Relaxed structures: amorphous Hf40Zr31La29 oxide

A learned potential made each cell by melting and quenching, and DFT then relaxed it at 0 K.

A cell of the glass, with its volume free (Hf14La10O65Zr11), relaxed in r2SCAN+rVV10:
100
Lattice="11.0317 0 0 0 11.0317 0 0 0 11.0317" pbc="T T T"
La 9.755 7.973 0.069
O 1.127 0.904 0.203
O 0.214 4.171 0.569
O 7.172 6.818 0.707
O 5.689 9.41 0.701
O 9.298 2.079 0.795
Zr 10.277 0.266 0.94
Hf 1.853 6.976 1.101
O 8.084 10.739 1.114
O 2.908 5.33 1.173
La 3.222 10.866 1.174
O 6.217 2.97 1.262
O 0.106 9.398 1.291
O 8.933 4.587 1.633
O 2.975 8.653 1.647
Zr 4.647 4.286 1.781
O 0.104 6.47 1.889
O 3.564 2.652 2.184
O 8.962 7.915 2.43
Hf 7.993 6.082 2.491
Hf 10.901 4.504 2.642
La 7.807 2.102 2.723
O 6.255 5.136 2.771
O 1.004 2.66 2.855
La 7.149 9.264 2.861
O 9.896 0.28 2.993
O 1.719 0.126 3.186
O 5.405 7.607 3.15
O 2.084 7.078 3.369
La 0.185 8.92 3.482
Hf 3.649 8.343 3.613
O 9.767 3.046 3.716
O 6.849 0.294 3.849
O 4.049 4.717 3.831
O 4.195 10.324 3.855
O 9.523 5.492 4.03
Zr 2.735 3.155 4.085
O 1.299 4.708 4.118
Hf 10.968 1.416 4.184
O 7.415 6.833 4.464
Hf 5.567 5.966 4.577
O 7.201 3.475 4.754
O 9.366 9.107 5.042
Hf 2.448 10.882 5.042
O 2.246 8.925 5.111
O 4.487 2.034 5.173
Hf 2.076 6.193 5.254
O 4.004 7.032 5.258
O 0.371 10.687 5.319
O 1.674 1.859 5.445
Zr 9.222 7.131 5.387
Zr 5.638 11.009 5.377
Zr 9.111 3.844 5.548
O 0.231 6.999 5.618
O 9.504 1.821 5.859
O 6.351 9.237 6.063
O 2.714 4.206 6.227
Hf 5.924 3.044 6.27
O 5.698 5.096 6.485
O 3.811 10.646 6.585
O 10.872 4.138 6.705
O 8.812 5.648 6.694
O 6.447 1.132 6.801
Hf 10.28 9.884 6.818
Zr 1.357 3.06 7.275
O 7.86 3.383 7.335
O 2.359 6.653 7.325
O 9.227 8.079 7.413
O 8.488 10.561 7.582
O 10.778 0.679 7.74
Hf 7.321 8.919 7.796
Hf 8.83 1.557 7.887
La 3.213 8.654 8.002
O 0.828 9.292 7.978
La 0.212 6.328 8.179
O 5.152 3.039 8.285
La 3.969 5.187 8.366
Hf 7.798 5.303 8.359
La 4.363 0.777 8.481
O 6.691 6.963 8.535
O 2.119 1.679 8.691
O 1.763 4.356 8.843
O 5.682 9.684 8.891
O 9.952 2.726 9.122
Zr 0.92 11.02 9.295
O 7.382 1.311 9.478
O 9.382 5.727 9.53
O 4.211 7.166 9.724
O 2.808 10.27 9.718
O 7.767 8.932 9.941
O 7.452 4.151 9.99
O 10.155 10.451 10.137
Zr 6.03 2.794 10.321
O 0.92 7.228 10.346
Zr 5.964 7.797 10.486
Hf 6.869 10.682 10.584
Zr 9.451 3.777 10.745
O 4.396 3.976 10.653
O 5.106 0.901 10.762
La 2.065 3.16 10.949

A cell of the glass, with its volume free (Hf14La10O65Zr11), relaxed in r2SCAN+rVV10:
100
Lattice="11.1323 0 0 0 11.1323 0 0 0 11.1323" pbc="T T T"
Zr 3.703 0.474 0.015
O 2.931 2.333 0.113
Hf 5.576 8.91 0.267
Zr 11.043 1.085 0.624
O 10.299 4.907 0.705
O 3.67 9.519 0.725
O 4.052 4.464 0.812
O 1.113 7.717 0.911
O 1.678 11.055 1.03
O 9.326 2.086 1.072
O 5.55 7.015 1.072
O 9.891 10.467 1.058
O 7.029 4.332 1.195
O 0.696 2.569 1.694
O 6.407 1.683 1.811
Zr 10.493 6.784 1.812
O 3.991 0.823 2.032
Hf 2.934 3.044 2.109
O 6.149 9.531 2.188
Zr 9.984 3.578 2.3
La 2.951 7.027 2.316
O 1.998 4.739 2.463
O 9.229 8.269 2.46
Hf 5.844 0.179 2.99
Hf 6.526 3.41 2.995
O 9.295 5.569 2.97
La 7.127 7.192 3.023
Zr 2.371 10.951 3.019
Hf 9.602 10.135 3.118
O 0.178 0.111 3.249
O 4.451 3.563 3.423
O 0.607 6.723 3.429
O 2.285 9.042 3.508
O 8.424 3.046 3.551
O 2.31 1.762 3.792
O 7.899 10.965 3.935
O 10.97 3.548 4.128
O 6.712 5.135 4.116
O 4.302 10.71 4.237
O 6.116 1.776 4.377
Zr 1.367 4.911 4.406
O 5.377 7.723 4.38
O 2.904 6.336 4.519
O 10.311 9.387 4.853
La 0.211 1.442 5.268
La 9.108 4.808 5.356
La 4.775 5.346 5.429
La 1.458 8.007 5.523
Hf 5.054 9.267 5.615
Zr 7.472 1.06 5.745
La 3.951 1.842 5.665
O 2.419 3.887 5.849
O 0.249 5.485 6.025
O 8.636 7.221 6.13
O 9.064 2.257 6.197
O 5.72 0.033 6.403
O 2.125 0.663 6.454
Zr 9.484 9.027 6.664
O 5.363 3.402 6.766
O 3.61 8.655 6.755
O 6.601 8.716 6.774
O 8.493 10.832 6.847
O 7.691 4.981 7.181
O 5.436 6.404 7.344
O 0.076 8.354 7.291
O 10.901 0.187 7.463
O 0.184 2.688 7.495
O 2.33 6.336 7.523
Zr 1.269 4.385 7.571
Zr 7.331 6.971 7.733
O 7.239 1.682 7.956
Zr 9.52 1.452 8.203
Hf 6.68 3.596 8.2
Hf 1.476 1.038 8.33
O 2.76 2.707 8.386
Hf 3.914 7.31 8.391
La 6.687 10.329 8.5
O 10.314 5.303 8.631
O 8.59 8.523 8.605
La 0.509 7.106 9.171
O 5.429 8.368 9.414
O 8.583 3.246 9.481
O 8.752 0.109 9.643
O 1.639 4.803 9.578
O 4.301 5.681 9.643
O 2.519 10.97 9.62
O 7.273 5.758 9.7
O 2.61 8.073 9.714
O 0.033 1.481 9.811
O 5.579 3.397 9.906
O 0.101 9.445 9.933
Hf 3.323 3.895 9.973
Hf 9.18 5.082 10.158
O 5.522 0.023 10.544
Hf 9.288 9.298 10.514
La 7.377 1.728 10.942
O 9.658 7.226 10.882
Hf 1.756 9.32 10.974
O 7.419 9.338 11.01
Hf 5.735 5.283 11.097

A cell of the glass, with its volume free (Hf14La10O65Zr11), relaxed in r2SCAN+rVV10:
100
Lattice="11.0743 0 0 0 11.0743 0 0 0 11.0743" pbc="T T T"
O 0.593 1.458 0.048
O 7.076 2.089 0.021
O 1.569 3.914 0.228
O 5.549 8.033 0.174
La 9.238 0.652 0.254
O 1.625 9.148 0.349
O 5.363 10.704 0.342
Zr 3.408 7.889 0.456
O 10.677 6.647 0.589
O 9.809 3.574 0.722
O 7.716 5.203 1.048
Hf 1.288 5.781 1.111
O 3.646 5.895 1.343
O 10.113 9.635 1.387
Hf 5.87 1.375 1.504
Hf 0.389 2.688 1.576
O 7.591 7.871 1.817
Hf 5.931 9.36 1.801
O 7.591 10.671 1.771
O 2.506 0.295 1.885
O 1.894 7.309 2.244
O 4.084 8.582 2.274
O 10.061 1.473 2.398
La 9.364 5.587 2.526
O 4.62 2.6 2.572
O 0.548 4.603 2.573
La 1.158 9.56 2.698
O 5.092 0.016 2.936
Hf 8.756 9.179 2.918
O 7.287 2.111 2.988
O 10.336 7.811 3.202
O 1.643 2.436 3.341
Zr 3.312 1.249 3.402
Zr 3.615 6.641 3.395
O 5.395 5.811 3.515
O 6.708 9.31 3.888
Hf 8.885 1.619 4.06
O 9.481 10.684 4.178
La 5.949 3.668 4.327
O 7.98 5.257 4.349
O 10.184 3.116 4.575
Hf 1.032 3.935 4.561
O 2.646 5.274 4.655
O 1.43 8.353 4.714
O 2.786 10.777 4.741
O 4.348 7.888 4.829
O 10.815 5.523 4.859
O 8.741 8.219 4.928
Zr 5.706 10.846 4.921
O 4.708 1.59 5.135
La 6.563 7.089 5.111
Hf 10.717 7.538 5.218
O 7.475 0.458 5.566
O 7.921 2.915 5.768
Hf 2.979 8.985 5.83
Hf 9.178 4.676 5.944
Zr 8.767 9.982 6.095
O 2.034 3.295 6.25
O 5.103 4.936 6.303
O 10.59 9.161 6.532
O 4.835 9.956 6.494
O 2.635 7.091 6.718
Hf 3.102 5.036 6.81
O 9.949 6.502 6.885
La 3.162 1.18 7
O 7.589 5.72 6.976
O 9.734 0.407 7.197
O 7.68 8.819 7.343
O 9.922 3.467 7.351
O 2.134 9.776 7.477
Zr 8.393 1.975 7.622
Zr 0.241 10.352 8.068
Hf 5.998 5.144 8.193
O 1.665 5.18 8.3
Zr 8.625 7.135 8.259
O 4.318 3.133 8.357
O 1.296 1.055 8.452
O 7.022 3.308 8.535
O 4.102 5.856 8.542
O 7.042 0.6 8.562
Hf 2.178 7.281 8.656
O 4.31 0.392 8.862
O 6.561 7.057 8.91
O 0.374 8.162 8.938
La 5.727 9.483 8.881
La 0.389 3.22 9.061
Zr 5.623 1.872 9.383
O 9.27 2.311 9.507
O 3.536 8.568 9.548
O 8.633 5.527 9.559
O 10.399 10.331 9.828
O 8.692 8.085 10.192
O 6.083 4.885 10.303
O 2.189 6.52 10.519
Zr 8.133 3.848 10.564
La 3.77 4.423 10.552
La 2.631 0.244 10.654
Hf 10.658 8.519 10.815
Zr 7.173 6.784 10.997
O 4.438 2.089 11.062

A cell of the glass, with its volume free (Hf14La10O65Zr11), relaxed in r2SCAN+rVV10:
100
Lattice="11.1144 0 0 0 11.1144 0 0 0 11.1144" pbc="T T T"
La 7.809 1.49 0.097
Hf 2.407 4.881 0.228
O 7.789 9.816 0.204
O 8.171 5.725 0.287
O 0.429 4.383 0.391
Hf 3.835 1.142 0.538
O 4.873 10.266 0.719
O 2.138 0.014 0.887
Zr 10.845 2.589 1.022
O 1.087 6.642 0.972
Hf 10.157 5.828 1.092
La 3.099 8.651 1.116
La 10.303 9.518 1.127
Zr 6.035 5.513 1.32
O 6.504 7.655 1.253
O 9.684 0.943 1.616
O 3.993 4.796 1.558
Zr 6.557 9.677 1.865
O 7.035 4.065 2.16
O 7.034 0.903 2.296
O 9.88 4.184 2.401
O 3.996 1.519 2.483
O 0.897 2.351 2.637
O 10.074 7.109 2.643
O 1.102 9.132 2.609
O 8.467 9.727 2.831
O 2.966 7.2 2.982
Hf 0.984 7.127 3.126
O 5.382 6.083 3.233
O 1.432 5.065 3.403
La 2.018 0.481 3.502
Hf 8.768 0.629 3.495
Hf 3.517 5.227 3.454
O 5.504 10.31 3.468
Zr 5.582 1.394 3.758
Zr 8.108 4.129 3.921
Zr 0.185 3.56 4.244
O 9.347 2.397 4.309
O 10.446 10.892 4.322
O 3.619 3.545 4.622
O 6.675 2.833 4.688
La 9.449 8.59 4.707
O 7.291 0.309 4.96
O 9.914 4.838 5.033
O 7.285 5.525 5.024
O 4.516 8.484 5.008
Hf 5.72 6.779 5.113
O 0.468 7.315 5.08
O 4.307 0.674 5.223
O 0.915 1.968 5.293
O 7.091 8.332 5.254
O 3.701 6.039 5.423
Zr 5.684 9.988 5.596
O 1.939 10.581 5.716
Hf 0.081 0.315 6.195
La 2.583 8.248 6.214
O 1.125 4.548 6.319
Hf 3.115 4.287 6.381
Hf 10.68 5.951 6.605
O 9.12 7.165 6.558
O 10.087 9.833 6.779
La 7.51 1.85 6.867
Hf 3.319 0.631 7.077
O 5.739 7.032 7.159
O 4.226 9.965 7.238
O 6.998 9.912 7.264
O 9.899 1.342 7.429
Hf 7.524 7.914 7.45
O 5.292 1.302 7.625
O 2.866 2.635 7.557
O 4.371 4.915 7.834
O 0.649 7.229 7.768
O 1.3 0.446 7.981
O 9.982 4.743 8.186
O 3.206 7.568 8.349
La 0.574 3.047 8.53
Zr 9.294 10.535 8.533
O 7.171 3.367 8.651
O 7.63 6.425 8.941
Zr 4.874 6.548 9.032
O 8.576 8.748 8.997
O 7.77 0.599 9.06
La 4.774 3.071 9.157
La 5.639 10.49 9.253
O 1.821 5.071 9.404
Zr 8.381 4.63 9.462
Zr 1.61 7.174 9.468
O 3.395 0.439 9.553
O 5.947 8.185 9.632
Hf 1.432 11.056 9.989
O 10.511 10.584 10.086
O 5.605 5.148 10.429
O 1.606 9.032 10.366
O 0.626 1.768 10.492
Hf 7.794 7.73 10.618
O 9.284 3.247 10.73
O 3.381 6.698 10.743
O 5.597 1.555 10.781
O 3.113 2.966 10.99
O 9.824 7.581 11.068

A cell of the glass, with its volume free (Hf14La10O63Zr10), relaxed in r2SCAN+rVV10:
97
Lattice="11.027 0 0 0 11.027 0 0 0 11.027" pbc="T T T"
O 2.017 0.647 -0.001
Zr 4.044 1.075 0.225
Zr 6.845 2.604 0.197
La 6.182 6.124 0.22
La 9.765 4.701 0.291
O 8.556 6.862 0.425
Zr 2.23 5.919 0.5
O 8.519 10.073 0.461
Hf 6.33 9.894 0.566
O 4.287 10.099 0.624
O 2.65 7.835 0.743
Hf 1.214 2.322 0.922
La 1.442 9.761 1.208
O 8.345 1.716 1.267
O 10.689 0.495 1.398
O 6.417 4.212 1.605
O 3.026 2.101 1.84
O 6.623 8.189 1.766
O 5.515 1.659 1.872
O 3.831 5.404 1.858
O 0.145 3.639 2.019
Hf 4.525 3.515 2.123
O 10.591 8.555 2.222
Zr 8.845 7.566 2.332
O 6.785 10.61 2.511
Hf 8.96 0.154 2.646
O 9.66 5.818 2.762
O 1.261 6.521 3.128
O 1.381 10.053 3.549
Hf 0.255 4.795 3.641
Hf 5.972 1.12 3.842
O 7.935 1.522 3.825
O 7.456 6.934 3.752
Hf 6.539 8.854 3.817
O 2.156 3.955 3.92
O 8.589 9.481 3.856
O 10.34 0.783 3.997
O 5.032 3.09 4.028
La 3.412 6.174 4.162
Zr 0.598 8.256 4.177
O 4.834 7.931 4.392
O 9.517 4.023 4.562
O 5.421 10.375 4.651
Zr 8.495 5.762 5.016
O 9.902 7.512 5.005
Hf 1.028 0.326 5.107
Hf 9.275 2.101 5.223
O 2.321 8.014 5.271
O 2.988 10.983 5.482
O 0.781 5.285 5.644
O 0.4 2.337 5.651
O 6.247 1.71 5.829
Zr 4.007 9.139 5.838
Hf 2.063 3.678 5.928
O 6.908 4.836 5.883
O 0.15 9.75 5.863
Hf 5.4 3.534 6.047
O 7.15 8.414 5.951
O 3.779 4.863 6.102
Zr 9.032 9.222 6.213
O 8.914 0.241 6.301
O 3.581 2.449 6.679
O 8.705 2.849 7.046
O 8.998 5.893 6.951
O 1.271 0.708 7.365
O 4.57 7.84 7.374
O 5.097 10.446 7.435
Zr 3.419 0.579 7.485
O 10.33 8.337 7.744
La 0.134 6.007 7.776
O 2.64 9.589 7.812
La 7.095 0.808 7.852
O 1.489 3.971 7.9
Hf 6.445 8.122 7.922
O 5.989 3.463 8.03
Hf 7.839 4.56 8.124
Zr 0.657 9.885 8.091
La 10.731 2.391 8.241
O 8.01 9.427 8.171
O 6.976 6.386 8.665
O 9.768 4.536 8.929
La 3.67 3.859 9.016
O 3.734 1.438 9.24
O 10.257 10.971 9.151
O 8.214 1.92 9.636
La 3.544 8.477 9.684
O 0.905 8.968 9.872
O 3.614 6.074 10.015
La 9.5 8.44 9.975
O 5.995 8.568 9.998
O 7.477 4.369 10.264
O 6.12 0.654 10.547
O 10.73 2.45 10.566
O 0.393 6.183 10.627
Hf 9.475 0.845 10.785
O 2.081 3.835 10.948
O 4.784 3.124 10.985

A cell of the glass, with its volume free (Hf14La10O65Zr11), relaxed in r2SCAN+rVV10:
100
Lattice="11.221 0 0 0 11.221 0 0 0 11.221" pbc="T T T"
O 4.566 7.115 0.114
O 1.403 6.683 0.21
Hf 11.005 1.411 0.278
Hf 6.233 8.22 0.465
O 5.969 10.2 0.542
O 8.941 1.784 0.594
O 7.378 6.508 0.645
La 10.705 8.69 0.593
Zr 2.718 10.563 0.831
Zr 7.879 10.948 0.829
O 5.811 4.112 0.851
O 8.338 8.901 1.111
O 10.006 10.949 1.273
O 3.211 5.021 1.443
Zr 2.84 7.363 1.425
Hf 7.596 3.158 1.514
La 0.754 4.752 1.472
O 6.978 1.226 2.026
O 10.131 6.582 2.047
O 1.342 8.992 2.004
O 3.849 9.213 2.022
O 0.398 2.088 2.098
O 3.946 2.562 2.291
Hf 8.112 7.09 2.468
Zr 4.949 4.83 2.638
O 6.451 8.248 2.617
O 2.246 0.147 2.738
O 8.954 3.431 2.84
O 1.485 6.617 3.031
O 4.228 6.778 3.085
Hf 2.173 2.113 3.329
O 6.308 3.335 3.294
O 6.974 5.704 3.32
La 9.766 1.122 3.438
Zr 5.389 1.544 3.583
O 1.496 4.05 3.645
Zr 4.903 8.817 3.672
Hf 1.518 9.78 3.926
O 5.586 10.772 3.854
Hf 10.838 6.776 3.976
O 9.145 7.925 4.123
O 10.948 10.519 4.172
Zr 2.828 6.204 4.613
O 8.397 10.745 4.631
O 3.682 1.738 4.716
O 4.177 4.697 4.671
O 10.001 5.104 4.652
O 3.009 8.344 4.705
La 7.87 4.139 4.922
O 1.017 1.839 5.001
O 0.375 8.339 5.109
O 6.537 1.63 5.357
O 9.744 2.448 5.375
Hf 0.306 3.802 5.377
O 0.918 5.87 5.524
Hf 9.725 9.46 5.542
O 2.443 10.671 5.503
O 5.312 9.093 5.707
Zr 6.712 10.636 5.732
Zr 2.613 1.305 6.472
O 2.155 3.675 6.509
O 3.327 6.397 6.639
Hf 3.491 9.222 6.703
O 7.952 9.371 6.806
O 6.066 4.213 6.871
Hf 4.027 4.463 6.899
O 9.98 7.894 7.016
O 10.346 10.905 6.957
Hf 0.537 7.126 7.055
Hf 10.175 1.688 7.23
O 10.768 3.701 7.278
Zr 6.159 2.207 7.414
O 4.137 2.372 7.428
O 6.058 0.167 7.495
O 1.753 8.562 7.646
O 1.017 1.45 7.779
O 8.266 2.159 7.769
O 3.186 10.947 7.835
O 4.419 8.61 8.348
Zr 8.509 8.338 8.539
O 0.93 6.048 8.618
O 8.252 6.415 8.634
La 0.806 10.479 8.729
La 1.183 3.767 8.803
O 3.736 4.697 8.956
La 3.037 7.067 9.364
O 10.275 1.679 9.48
O 6.194 2.531 9.48
La 5.188 10.541 9.477
O 10.145 9.025 9.574
Hf 8.239 2.085 9.822
O 6.83 8.486 9.779
La 6.748 5.401 9.874
O 7.681 0.18 10.124
O 8.192 3.878 10.802
O 2.71 9.042 10.774
O 3.764 0.709 11.012
O 1.165 3.013 11.015
O 0.953 11.104 11.025
La 4.016 3.011 11.057
